Relaxed structures: Pm-3m FeNi3(110) on Fm-3m DyH2(110)

1 cell of FeNi3(110) on 1 of DyH2(110), with [001] along [1-10]; the film is strained by +4.3% and +4.3% in the plane and −4.7% along its normal. The learned potential PET-MAD placed the film on the substrate, for up to three pairs of terminations. DFT then relaxed up to 6 Å on each side of the interface, with the rest of the substrate held and the rest of the film rigid, and the same atoms of each slab alone.

The interface (7 Dy, 5 Fe, 14 H and 15 Ni atoms), relaxed in r2SCAN+rVV10:
41
Lattice="3.6545 0 0 0 5.1682 0 0 0 38.4" pbc="T T F"
H 1.835 1.234 7.473
H 1.838 3.935 7.473
Dy 0.01 5.166 7.787
H 0.004 1.304 9.45
Dy 1.831 2.584 9.397
H 0.002 3.865 9.453
H 1.827 1.314 11.285
H 1.827 3.856 11.282
Dy 0.001 5.168 11.297
H 0 1.292 13.122
Dy 1.827 2.584 13.122
H 0 3.876 13.122
H 1.826 3.873 14.948
Dy 3.654 0 14.969
H 1.827 1.304 14.955
H 3.653 1.321 16.779
Dy 1.826 2.587 16.771
H 3.653 3.846 16.796
Dy 3.653 0.004 18.572
H 1.825 1.322 18.55
H 1.826 3.886 18.692
Fe 1.827 1.739 20.263
Ni 1.826 4.173 20.324
Ni 3.654 0.363 21.407
Ni 3.654 2.919 21.439
Ni 1.827 1.621 22.643
Fe 1.827 4.225 22.642
Ni 3.654 0.346 23.872
Ni 3.654 2.923 23.867
Fe 1.827 1.643 25.068
Ni 1.827 4.228 25.076
Ni 3.654 0.353 26.302
Ni 3.654 2.937 26.302
Ni 1.827 1.645 27.483
Fe 1.827 4.229 27.483
Ni 3.654 0.353 28.664
Ni 3.654 2.937 28.664
Fe 1.827 1.645 29.845
Ni 1.827 4.229 29.845
Ni 3.654 0.353 31.025
Ni 3.654 2.937 31.025

The strained slab of Pm-3m FeNi3(110) alone (5 Fe and 15 Ni atoms), relaxed in r2SCAN+rVV10:
20
Lattice="3.6545 0 0 0 5.1682 0 0 0 24" pbc="T T F"
Fe 1.826 1.647 6.658
Ni 1.826 4.231 6.69
Ni 3.653 0.371 7.684
Ni 3.653 2.923 7.684
Ni 1.826 1.647 8.955
Fe 1.826 4.231 8.956
Ni 3.653 0.357 10.157
Ni 3.653 2.937 10.157
Fe 1.826 1.647 11.367
Ni 1.826 4.231 11.369
Ni 3.653 0.355 12.59
Ni 3.653 2.939 12.59
Ni 1.826 1.647 13.771
Fe 1.826 4.231 13.771
Ni 3.653 0.355 14.952
Ni 3.653 2.939 14.952
Fe 1.826 1.647 16.133
Ni 1.826 4.231 16.133
Ni 3.653 0.355 17.314
Ni 3.653 2.939 17.314

The interface (7 Dy, 5 Fe, 14 H and 15 Ni atoms), relaxed in r2SCAN+rVV10:
41
Lattice="3.6545 0 0 0 5.1682 0 0 0 38.4" pbc="T T F"
H 1.835 1.234 7.484
H 1.838 3.935 7.483
Dy 0.01 5.166 7.797
Dy 1.831 2.584 9.407
H 0.004 1.304 9.46
H 0.002 3.865 9.463
H 1.827 1.314 11.295
H 1.827 3.856 11.292
Dy 0.001 5.168 11.307
H 0 1.292 13.132
Dy 1.827 2.584 13.132
H 0 3.876 13.132
Dy 3.652 0.001 14.979
H 1.825 1.303 14.962
H 1.825 3.867 14.962
H 3.65 1.326 16.797
Dy 1.822 2.586 16.782
H 3.65 3.845 16.798
Dy 3.647 0.002 18.58
H 1.819 1.306 18.621
H 1.819 3.868 18.622
Ni 1.819 1.337 20.259
Ni 1.819 3.843 20.26
Ni 3.646 2.591 21.426
Fe 3.645 0.007 21.451
Ni 1.818 1.291 22.63
Ni 1.818 3.892 22.631
Fe 3.645 2.592 23.813
Ni 3.645 0.008 23.863
Ni 1.818 1.301 25.055
Ni 1.818 3.884 25.055
Fe 3.645 0.008 26.282
Ni 3.645 2.592 26.282
Ni 1.818 1.3 27.463
Ni 1.818 3.884 27.463
Ni 3.645 0.008 28.643
Fe 3.645 2.592 28.643
Ni 1.818 1.3 29.824
Ni 1.818 3.884 29.824
Fe 3.645 0.008 31.005
Ni 3.645 2.592 31.005

The strained slab of Pm-3m FeNi3(110) alone (5 Fe and 15 Ni atoms), relaxed in r2SCAN+rVV10:
20
Lattice="3.6545 0 0 0 5.1682 0 0 0 24" pbc="T T F"
Ni 1.817 1.28 6.666
Ni 1.817 3.904 6.666
Fe 3.644 0.008 7.71
Ni 3.644 2.592 7.749
Ni 1.817 1.306 8.981
Ni 1.817 3.877 8.981
Ni 3.644 0.008 10.174
Fe 3.644 2.592 10.161
Ni 1.817 1.301 11.374
Ni 1.817 3.883 11.374
Fe 3.645 0.008 12.59
Ni 3.645 2.592 12.59
Ni 1.817 1.3 13.771
Ni 1.817 3.884 13.771
Ni 3.645 0.008 14.952
Fe 3.645 2.592 14.952
Ni 1.817 1.3 16.133
Ni 1.817 3.884 16.133
Fe 3.645 0.008 17.314
Ni 3.645 2.592 17.314
